Relaxed surfaces of SrRh2P2 (I4/mmm)

Miller indices refer to the conventional cell with roughly a = 3.9 Å, c = 11.6 Å. A slab's termination, or an adsorbate's site, needn't be the most stable one. Unless it was free, the lattice is the bulk crystal's, which may come from another functional.

A (001) slab (12 P, 12 Rh and 6 Sr atoms), relaxed in PBEsol:
30
Lattice="5.5225 0 0 0 5.5225 0 0 0 32.94" pbc="T T F"
Sr 0 0 8.097
P 2.761 0 9.319
P 0 2.761 9.33
Rh 1.392 1.39 10.645
Rh 4.131 1.39 10.645
Rh 1.392 4.133 10.645
Rh 4.131 4.133 10.645
P 0 0 11.864
P 2.761 2.761 11.977
Sr 2.761 0 13.574
Sr 0 2.761 13.567
P 0 0 15.172
P 2.761 2.761 15.184
Rh 1.379 1.381 16.47
Rh 4.143 1.381 16.47
Rh 1.379 4.142 16.47
Rh 4.143 4.142 16.47
P 2.761 0 17.756
P 0 2.761 17.768
Sr 0 0 19.373
Sr 2.761 2.761 19.366
P 2.761 0 20.963
P 0 2.761 21.076
Rh 1.392 1.372 22.294
Rh 4.131 1.372 22.294
Rh 1.392 4.151 22.294
Rh 4.131 4.151 22.294
P 0 0 23.61
P 2.761 2.761 23.621
Sr 0 2.761 24.843

A (001) slab (6 P, 6 Rh and 3 Sr atoms), relaxed in PBEsol with the first 5 atoms held:
15
Lattice="3.905 0 0 0 3.905 0 0 0 31.3063" pbc="T T F"
P 1.953 1.953 13.547
Rh 1.953 0 14.836
Rh 0 1.953 14.836
P 0 0 16.126
Sr 1.953 1.953 17.76
P 0 0 7.693
Rh 1.953 0 8.948
Rh 0 1.953 8.948
P 1.953 1.953 10.21
Sr 0 0 11.928
P 0 0 19.357
Rh 1.953 0 20.661
Rh 0 1.953 20.661
P 1.953 1.953 21.992
Sr 0 0 23.342

A (103) slab (12 P, 12 Rh and 6 Sr atoms), relaxed in PBEsol:
30
Lattice="3.905 0 0 -1.9525 8.2761 0 0 0 30.5729" pbc="T T F"
Rh 1.953 2.284 8.066
P 0 8.256 8.245
P 0 3.288 8.253
Sr 1.953 5.745 8.433
Rh 0 0.742 9.167
Rh 0 7.579 10.508
P 0 5.278 10.889
Sr 1.953 2.801 11.126
P 0 0.209 11.382
Rh 1.953 6.169 11.836
Rh 0 4.809 13.219
P 0 2.517 13.685
Sr 0 8.262 13.915
P 1.953 5.719 14.129
Rh 1.953 3.431 14.594
Rh 0 2.05 15.979
P 1.953 8.038 16.444
Sr 0 5.496 16.657
P 1.953 2.965 16.888
Rh 1.953 0.672 17.354
Rh 1.953 7.589 18.737
P 1.953 5.272 19.191
Sr 0 2.681 19.446
P 1.953 0.204 19.684
Rh 0 6.179 20.065
Rh 1.953 4.74 21.406
Sr 1.953 8.013 22.14
P 1.953 2.193 22.319
P 0 5.501 22.328
Rh 0 3.198 22.507

A (105) slab (24 P, 24 Rh and 12 Sr atoms), relaxed in PBEsol:
60
Lattice="7.81 0 0 -1.9525 11.3794 0 0 0 27.4382" pbc="T T F"
Sr 0.002 0.453 7.975
P 1.947 2.718 8.28
P 5.865 2.715 8.283
Rh 1.913 4.978 8.57
Rh 5.898 4.976 8.564
P 0.001 6.037 8.789
P 3.906 5.753 9.108
Rh 3.906 3.276 9.333
Rh 0 3.238 9.374
Sr 1.954 8.148 9.785
Sr 5.855 8.097 9.863
P -0.023 10.562 10.049
P 3.928 10.552 10.038
Rh 1.967 1.519 10.293
Rh 5.843 1.513 10.29
Rh 1.954 11.191 11.198
Rh 5.856 11.218 11.244
P -0.001 2.176 11.369
P 3.906 2.185 11.356
Sr 1.961 4.744 11.719
Sr 5.85 4.732 11.723
P -0.002 7.189 12.076
P 3.907 7.203 12.115
Rh -0.002 9.529 12.206
Rh 3.907 9.539 12.213
Rh 5.86 7.849 13.223
Rh 1.95 7.85 13.201
P 1.949 10.194 13.295
P 5.861 10.174 13.32
Sr 1.963 1.327 13.715
Sr 5.847 1.331 13.723
P 3.908 3.843 14.144
P -0.003 3.864 14.118
Rh -0.003 6.188 14.215
Rh 3.908 6.187 14.237
Rh 1.951 4.499 15.226
Rh 5.86 4.508 15.232
P 1.95 6.834 15.324
P 5.86 6.849 15.362
Sr 0.007 9.305 15.716
Sr 3.896 9.293 15.72
P 0.001 0.482 16.069
P 3.904 0.473 16.082
Rh 0.002 2.82 16.195
Rh 3.904 2.846 16.24
Rh 1.967 1.145 17.148
Rh 5.843 1.139 17.146
P 1.929 3.486 17.401
P 5.88 3.475 17.39
Sr 0.003 5.941 17.575
Sr 3.903 5.889 17.653
Rh 1.952 10.761 18.105
Rh 5.857 10.799 18.065
P 1.952 8.285 18.33
P 5.857 8 18.649
Rh -0.041 9.061 18.875
Rh 3.945 9.059 18.868
P -0.007 11.323 19.156
P 3.911 11.319 19.158
Sr -0.002 2.204 19.464

A (116) slab (14 P, 14 Rh and 7 Sr atoms), relaxed in PBEsol:
35
Lattice="5.5225 0 0 0 10.1393 0 0 0 25.4685" pbc="T T F"
P 0 4.686 7.872
Sr 0 1.401 8.04
Rh 1.334 6.471 8.327
Rh 4.189 6.471 8.327
P 0 8.329 8.257
P 2.761 2.047 9.175
Rh 1.401 3.93 9.561
Rh 4.122 3.93 9.561
Sr 2.761 9.085 9.602
P 2.761 5.815 9.924
P 0 9.909 10.854
Rh 1.384 1.626 11.075
Rh 4.138 1.626 11.075
Sr 0 6.74 11.213
P 0 3.505 11.341
P 2.761 7.688 12.531
Sr 2.761 4.487 12.734
Rh 1.374 9.556 12.734
Rh 4.149 9.556 12.734
P 2.761 1.285 12.938
P 0 5.469 14.127
Sr 0 2.234 14.255
Rh 1.384 7.348 14.393
Rh 4.138 7.348 14.393
P 0 9.204 14.615
P 2.761 3.158 15.544
Rh 1.401 5.044 15.907
Rh 4.122 5.044 15.907
Sr 2.761 10.028 15.867
P 2.761 6.927 16.294
Rh 1.334 2.503 17.141
Rh 4.189 2.503 17.141
P 0 0.645 17.211
Sr 0 7.573 17.429
P 0 4.288 17.596
